Relaxed crystal structures

NaTlCl2 (Fd-3m), relaxed in r2SCAN+rVV10:
{"group": "Fd-3m", "origin": 2, "cell": {"a": 11.952}, "sites": [["Na", "16c", 0, 0, 0], ["Tl", "16d", 0.5, 0.5, 0.5], ["Cl", "32e", 0.2366, 0.2366, 0.2366]]}

NaLiCl2 (Fd-3m), relaxed in r2SCAN+rVV10:
{"group": "Fd-3m", "origin": 2, "cell": {"a": 10.663}, "sites": [["Li", "16c", 0, 0, 0], ["Na", "16d", 0.5, 0.5, 0.5], ["Cl", "32e", 0.2432, 0.2432, 0.2432]]}

CsLiCl2 (P4/nmm), relaxed in r2SCAN+rVV10:
{"group": "P4/nmm", "origin": 2, "cell": {"a": 4.865, "c": 9.349}, "sites": [["Cs", "2c", 0.25, 0.25, 0.6982], ["Li", "2c", 0.25, 0.25, 0.0809], ["Cl", "2a", 0.75, 0.25, 0], ["Cl", "2c", 0.25, 0.25, 0.3304]]}

NaLiCl2 (P4/mmm), relaxed in r2SCAN+rVV10:
{"group": "P4/mmm", "cell": {"a": 3.794, "c": 5.363}, "sites": [["Li", "1a", 0, 0, 0], ["Na", "1d", 0.5, 0.5, 0.5], ["Cl", "1c", 0.5, 0.5, 0], ["Cl", "1b", 0, 0, 0.5]]}

NaLiCl2 (P4/mmm), relaxed in r2SCAN:
{"group": "P4/mmm", "cell": {"a": 3.819, "c": 5.398}, "sites": [["Li", "1a", 0, 0, 0], ["Na", "1d", 0.5, 0.5, 0.5], ["Cl", "1c", 0.5, 0.5, 0], ["Cl", "1b", 0, 0, 0.5]]}

LiAgCl2 (P4/mmm), relaxed in r2SCAN+rVV10:
{"group": "P4/mmm", "cell": {"a": 3.805, "c": 5.394}, "sites": [["Li", "1a", 0, 0, 0], ["Ag", "1d", 0.5, 0.5, 0.5], ["Cl", "1c", 0.5, 0.5, 0], ["Cl", "1b", 0, 0, 0.5]]}

RbLiCl2 (Cmcm), relaxed in r2SCAN+rVV10:
{"group": "Cmcm", "cell": {"a": 4.09, "b": 14.346, "c": 7.1}, "sites": [["Rb", "4c", 0, 0.3706, 0.25], ["Li", "4c", 0, 0.1046, 0.25], ["Cl", "4a", 0, 0, 0], ["Cl", "4c", 0, 0.6908, 0.25]]}

CsAgCl2 (Cmcm), relaxed in r2SCAN+rVV10:
{"group": "Cmcm", "cell": {"a": 4.351, "b": 19.107, "c": 5.575}, "sites": [["Cs", "4c", 0, 0.0838, 0.25], ["Ag", "4c", 0, 0.3005, 0.25], ["Cl", "4c", 0, 0.7239, 0.25], ["Cl", "4c", 0, 0.4325, 0.25]]}

NaLiCl2 (R-3m), relaxed in r2SCAN+rVV10:
{"group": "R-3m", "cell": {"a": 3.755, "c": 18.616}, "sites": [["Na", "3a", 0, 0, 0], ["Li", "3b", 0, 0, 0.5], ["Cl", "6c", 0, 0, 0.2432]]}

NaLiCl2 (I41/amd), relaxed in r2SCAN+rVV10:
{"group": "I4_1/amd", "origin": 1, "cell": {"a": 5.396, "c": 10.52}, "sites": [["Li", "4a", 0, 0, 0], ["Na", "4b", 0, 0, 0.5], ["Cl", "8e", 0, 0, 0.2373]]}
